Relaxed structures from a DFT study of a vacancy of Mo in free-standing monolayer MoS2 (2H) under 4% biaxial tension

They can include metastable forms and reference structures, such as a clean host or a free molecule. Learned potentials proposed many of the starting structures, and made any amorphous part.

A slab (Mo35S72, net moment 2 μB), relaxed in r2SCAN+rVV10:
107
Lattice="19.7951 0 0 -9.8976 17.1431 0 0 0 19" pbc="T T F"
S -6.532 13.269 7.95
S 6.652 1.913 7.987
S 9.911 1.908 7.981
S 13.18 1.903 7.979
S 16.465 1.874 7.995
S 3.402 1.965 7.958
S 1.693 4.824 7.962
S 4.981 4.805 7.988
S 8.267 4.774 7.98
S 11.551 4.766 7.982
S 14.837 4.769 7.987
S -1.674 4.852 7.951
S -3.308 7.645 7.974
S 0.001 7.631 7.988
S 3.303 7.648 7.971
S 6.606 7.63 7.981
S 9.902 7.621 7.982
S 13.195 7.619 7.98
S -4.931 10.456 7.974
S -1.654 10.474 7.976
S 1.629 10.471 7.976
S 4.916 10.455 7.976
S 8.237 10.464 7.979
S 11.548 10.466 7.987
S -3.289 13.33 7.987
S -0.016 13.319 7.976
S 3.242 13.301 7.971
S 6.501 13.257 7.981
S 9.854 13.324 7.995
S 8.001 16.048 7.962
S 4.834 16.145 7.981
S -4.874 16.198 7.962
S -1.623 16.181 7.971
S 1.615 16.174 7.975
S -0.007 1.753 8.479
S -8.382 16.262 8.476
Mo 3.512 0.095 9.502
Mo 5.011 2.894 9.501
Mo 8.28 2.87 9.5
Mo 11.549 2.86 9.5
Mo 14.823 2.851 9.5
Mo 1.838 2.995 9.502
Mo 18.008 3.051 9.501
Mo 0.01 5.727 9.501
Mo 6.625 5.736 9.5
Mo 9.908 5.721 9.5
Mo 13.194 5.72 9.5
Mo -3.316 5.764 9.5
Mo 3.318 5.774 9.501
Mo -4.948 8.573 9.5
Mo -1.658 8.582 9.5
Mo 1.651 8.582 9.5
Mo 4.942 8.573 9.5
Mo 8.25 8.573 9.5
Mo 11.55 8.568 9.5
Mo -6.565 11.391 9.499
Mo -3.295 11.417 9.5
Mo -0.015 11.421 9.5
Mo 3.266 11.411 9.5
Mo 6.555 11.378 9.501
Mo 9.879 11.413 9.5
Mo 11.647 14.071 9.5
Mo 4.862 14.236 9.5
Mo 8.105 14.23 9.502
Mo -4.933 14.29 9.5
Mo -1.64 14.283 9.5
Mo 1.617 14.267 9.5
Mo 6.478 17.048 9.5
Mo -3.238 17.131 9.5
Mo -0.003 17.137 9.5
Mo 3.233 17.132 9.5
S -0.006 1.759 10.533
S -8.38 16.26 10.531
S 6.652 1.913 11.014
S 9.911 1.907 11.02
S 13.18 1.903 11.021
S 16.464 1.874 11.006
S 3.403 1.965 11.046
S 1.693 4.825 11.04
S 4.982 4.806 11.014
S 8.268 4.774 11.02
S 11.551 4.766 11.018
S 14.837 4.769 11.013
S -3.309 7.646 11.026
S 0.001 7.631 11.013
S 3.303 7.649 11.03
S 6.606 7.631 11.02
S 9.902 7.621 11.018
S 13.195 7.619 11.02
S -4.932 10.457 11.026
S -1.655 10.474 11.024
S 1.628 10.471 11.024
S 4.916 10.455 11.025
S 8.238 10.464 11.021
S 11.548 10.466 11.013
S -6.533 13.268 11.05
S -3.289 13.329 11.013
S -0.016 13.319 11.024
S 3.242 13.301 11.029
S 6.5 13.257 11.02
S 9.856 13.323 11.006
S 8 16.048 11.041
S 4.833 16.145 11.02
S -4.872 16.198 11.039
S -1.622 16.181 11.029
S 1.615 16.174 11.025
S -1.675 4.853 11.05

A slab (Mo35S72, net moment 2 μB), relaxed in rev-vdW-DF2:
107
Lattice="19.7809 0 0 -9.8905 17.1308 0 0 0 19" pbc="T T F"
S 3.398 1.962 7.948
S -1.674 4.843 7.942
S -6.532 13.26 7.94
S 6.644 1.909 7.979
S 9.902 1.903 7.971
S 13.169 1.899 7.969
S 16.452 1.879 7.982
S 1.69 4.819 7.952
S 4.975 4.799 7.979
S 8.258 4.768 7.971
S 11.54 4.76 7.972
S 14.825 4.765 7.976
S -3.307 7.638 7.962
S 0 7.622 7.978
S 3.3 7.642 7.962
S 6.599 7.624 7.972
S 9.892 7.614 7.972
S 13.184 7.612 7.968
S -4.929 10.448 7.962
S 4.913 10.45 7.966
S -1.654 10.466 7.966
S 1.628 10.463 7.967
S 8.228 10.455 7.969
S 11.538 10.456 7.976
S -3.289 13.319 7.978
S -0.015 13.309 7.967
S 3.245 13.293 7.962
S 6.504 13.254 7.971
S 9.852 13.308 7.982
S 8.019 16.049 7.961
S 4.84 16.136 7.97
S -4.872 16.185 7.952
S -1.622 16.167 7.961
S 1.616 16.16 7.966
S -0.01 1.746 8.463
S -8.383 16.249 8.46
Mo 3.506 0.093 9.503
Mo 14.81 2.847 9.5
Mo 5.006 2.89 9.503
Mo 8.272 2.866 9.502
Mo 11.539 2.855 9.501
Mo 1.834 2.99 9.503
Mo 17.989 3.041 9.501
Mo 0.008 5.718 9.501
Mo 6.617 5.731 9.502
Mo 9.898 5.715 9.501
Mo 13.183 5.716 9.499
Mo -3.313 5.757 9.5
Mo 3.313 5.769 9.503
Mo -4.946 8.565 9.499
Mo -1.658 8.574 9.5
Mo 1.649 8.574 9.501
Mo 4.937 8.567 9.502
Mo 8.242 8.566 9.501
Mo 11.541 8.559 9.499
Mo -6.562 11.384 9.499
Mo -3.295 11.408 9.5
Mo -0.015 11.412 9.501
Mo 3.265 11.404 9.502
Mo 6.551 11.372 9.502
Mo 9.871 11.402 9.5
Mo 11.629 14.059 9.5
Mo 4.866 14.23 9.501
Mo 8.112 14.217 9.502
Mo -4.935 14.279 9.501
Mo -1.641 14.272 9.501
Mo 1.618 14.256 9.501
Mo 6.479 17.048 9.5
Mo -3.237 17.116 9.502
Mo -0.002 17.122 9.501
Mo 3.234 17.118 9.501
S -0.011 1.747 10.542
S -8.386 16.249 10.539
S 6.645 1.908 11.026
S 9.903 1.903 11.032
S 13.169 1.899 11.033
S 16.45 1.879 11.019
S 4.975 4.8 11.026
S 8.259 4.769 11.032
S 11.541 4.761 11.029
S 14.824 4.765 11.023
S -3.308 7.638 11.036
S -0.002 7.623 11.024
S 3.299 7.643 11.042
S 6.599 7.625 11.032
S 9.894 7.614 11.029
S 13.185 7.612 11.03
S -4.93 10.448 11.036
S 4.913 10.45 11.037
S -1.655 10.465 11.035
S 1.627 10.463 11.036
S 8.23 10.455 11.033
S 11.539 10.456 11.023
S -3.29 13.318 11.023
S -0.016 13.308 11.036
S 3.245 13.294 11.041
S 6.504 13.254 11.032
S 9.854 13.307 11.018
S 4.84 16.137 11.032
S 8.019 16.05 11.041
S -1.621 16.166 11.042
S 1.616 16.161 11.037
S 3.398 1.961 11.058
S -1.676 4.844 11.06
S 1.689 4.82 11.053
S -6.533 13.259 11.059
S -4.871 16.183 11.052

A slab (Mo35S72, charge -1, net moment 1 μB), relaxed in rev-vdW-DF2:
107
Lattice="19.7809 0 0 -9.8905 17.1308 0 0 0 19" pbc="T T F"
S 3.35 1.896 7.971
S 6.626 1.908 7.97
S 9.89 1.909 7.971
S 13.155 1.908 7.971
S 16.43 1.896 7.972
S -1.669 4.784 7.956
S 1.668 4.784 7.956
S 4.961 4.777 7.977
S 8.249 4.778 7.97
S 11.531 4.778 7.97
S 14.819 4.777 7.977
S -3.301 7.627 7.964
S 0 7.599 7.978
S 3.3 7.626 7.963
S 6.602 7.636 7.969
S 9.89 7.642 7.97
S 13.178 7.636 7.97
S -1.639 10.449 7.966
S 1.638 10.449 7.966
S -4.925 10.46 7.966
S 4.924 10.459 7.966
S 8.248 10.506 7.971
S 11.532 10.506 7.971
S -6.518 13.291 7.973
S -3.253 13.295 7.961
S -0.001 13.296 7.965
S 3.252 13.295 7.961
S 6.517 13.291 7.973
S 9.89 13.427 8.002
S -8.009 16.111 7.965
S 8.007 16.111 7.965
S -4.83 16.151 7.967
S -1.613 16.158 7.961
S 1.612 16.158 7.961
S 4.828 16.15 7.967
S -0.001 1.574 8.478
Mo 1.779 2.943 9.5
Mo 4.981 2.861 9.498
Mo 8.254 2.87 9.497
Mo 11.526 2.87 9.498
Mo 14.799 2.861 9.499
Mo 18.001 2.944 9.501
Mo -3.306 5.741 9.498
Mo 0 5.692 9.501
Mo 3.305 5.74 9.498
Mo 6.606 5.734 9.497
Mo 9.89 5.735 9.497
Mo 13.174 5.734 9.497
Mo -4.941 8.57 9.498
Mo -1.651 8.558 9.5
Mo 1.65 8.558 9.499
Mo 4.94 8.569 9.497
Mo 8.246 8.597 9.497
Mo 11.534 8.597 9.497
Mo -6.563 11.402 9.498
Mo -3.273 11.403 9.499
Mo -0.001 11.398 9.5
Mo 3.272 11.403 9.499
Mo 6.562 11.402 9.497
Mo 9.89 11.477 9.498
Mo -4.866 14.247 9.5
Mo 4.865 14.247 9.5
Mo -8.12 14.307 9.499
Mo -1.625 14.254 9.499
Mo 1.624 14.254 9.499
Mo 8.119 14.306 9.5
Mo -6.46 17.091 9.502
Mo -3.222 17.121 9.498
Mo -0.001 17.122 9.497
Mo 3.22 17.121 9.499
Mo 6.458 17.09 9.502
S -0.001 1.581 10.534
S 3.352 1.899 11.029
S 6.626 1.908 11.026
S 9.89 1.909 11.024
S 13.153 1.908 11.027
S 16.429 1.899 11.029
S -1.672 4.785 11.044
S 1.672 4.785 11.044
S 4.962 4.779 11.018
S 8.249 4.778 11.025
S 11.531 4.779 11.025
S 14.818 4.779 11.019
S -3.303 7.626 11.033
S 0 7.601 11.023
S 3.302 7.626 11.033
S 6.603 7.636 11.024
S 9.89 7.643 11.024
S 13.177 7.636 11.025
S -1.64 10.45 11.033
S 1.639 10.45 11.033
S -4.926 10.459 11.03
S 4.925 10.459 11.03
S 8.248 10.505 11.024
S 11.532 10.505 11.024
S -6.518 13.289 11.025
S -3.252 13.295 11.038
S -0.001 13.297 11.033
S 3.251 13.294 11.038
S 6.516 13.288 11.025
S 9.89 13.425 10.995
S -8.006 16.108 11.04
S -4.826 16.15 11.033
S 4.824 16.149 11.033
S 8.004 16.107 11.04
S -1.613 16.159 11.035
S 1.611 16.159 11.036

A slab (Mo35S72, charge -2), relaxed in rev-vdW-DF2:
107
Lattice="19.7809 0 0 -9.8905 17.1308 0 0 0 19" pbc="T T F"
S 3.368 1.897 7.966
S 6.63 1.909 7.977
S 9.891 1.91 7.975
S 13.152 1.908 7.974
S 16.414 1.897 7.963
S -1.668 4.769 7.959
S 1.67 4.769 7.961
S 4.961 4.782 7.983
S 8.25 4.783 7.976
S 11.531 4.783 7.974
S 14.821 4.782 7.979
S -3.296 7.624 7.964
S 0.001 7.595 7.977
S 3.298 7.623 7.966
S 6.602 7.643 7.977
S 13.179 7.643 7.974
S 9.891 7.653 7.978
S -1.636 10.448 7.966
S 1.638 10.447 7.968
S -4.92 10.46 7.97
S 4.921 10.459 7.972
S 8.25 10.521 7.98
S 11.532 10.521 7.979
S -6.501 13.292 7.974
S -3.246 13.295 7.964
S 0.001 13.294 7.967
S 3.247 13.294 7.964
S 6.502 13.291 7.974
S 9.891 13.462 8.018
S -8.003 16.11 7.974
S 8.004 16.109 7.972
S -4.825 16.155 7.969
S -1.61 16.157 7.963
S 1.611 16.157 7.963
S 4.826 16.154 7.968
S 0.001 1.574 8.473
Mo 1.791 2.916 9.501
Mo 4.986 2.866 9.502
Mo 8.257 2.873 9.502
Mo 11.525 2.873 9.5
Mo 14.796 2.866 9.499
Mo 17.991 2.916 9.499
Mo -3.299 5.74 9.499
Mo 0.001 5.689 9.499
Mo 3.3 5.74 9.502
Mo 6.607 5.739 9.503
Mo 9.891 5.742 9.502
Mo 13.176 5.739 9.5
Mo -4.935 8.57 9.5
Mo -1.647 8.556 9.499
Mo 1.649 8.556 9.501
Mo 4.936 8.57 9.503
Mo 8.246 8.608 9.504
Mo 11.537 8.608 9.502
Mo -6.554 11.407 9.503
Mo -3.266 11.402 9.501
Mo 0.001 11.396 9.501
Mo 3.268 11.402 9.503
Mo 6.556 11.407 9.504
Mo 9.891 11.495 9.504
Mo -4.855 14.249 9.503
Mo 4.857 14.249 9.503
Mo -8.085 14.324 9.504
Mo -1.62 14.253 9.501
Mo 1.621 14.253 9.502
Mo 8.086 14.324 9.504
Mo -6.437 17.122 9.503
Mo -3.215 17.117 9.502
Mo 0.001 17.12 9.501
Mo 3.216 17.117 9.501
Mo 6.438 17.122 9.501
S 0 1.575 10.53
S 3.368 1.899 11.039
S 6.63 1.909 11.028
S 9.892 1.91 11.027
S 13.153 1.909 11.026
S 16.414 1.899 11.036
S -1.668 4.769 11.038
S 1.668 4.769 11.04
S 4.961 4.782 11.022
S 8.251 4.783 11.029
S 11.533 4.783 11.027
S 14.822 4.782 11.019
S -3.296 7.623 11.035
S 0 7.594 11.022
S 3.297 7.623 11.037
S 6.602 7.642 11.029
S 13.181 7.642 11.027
S 9.892 7.652 11.028
S -1.636 10.446 11.034
S 1.637 10.447 11.035
S -4.919 10.458 11.033
S 4.92 10.459 11.035
S 8.25 10.52 11.029
S 11.533 10.52 11.028
S -6.5 13.291 11.033
S -3.245 13.294 11.04
S 0.001 13.294 11.036
S 3.246 13.295 11.041
S 6.501 13.292 11.034
S 9.891 13.462 10.99
S -8.002 16.112 11.034
S 8.004 16.112 11.032
S -4.824 16.155 11.037
S -1.609 16.157 11.04
S 1.611 16.157 11.04
S 4.825 16.156 11.036
